Relaxed crystal structures

V3CSe (Cmcm), relaxed in r2SCAN:
{"group": "Cmcm", "cell": {"a": 3.14, "b": 10.579, "c": 7.581}, "sites": [["V", "4c", 0, 0.0501, 0.25], ["V", "8f", 0, 0.3812, 0.0588], ["Se", "4c", 0, 0.7388, 0.25], ["C", "4a", 0, 0, 0]]}
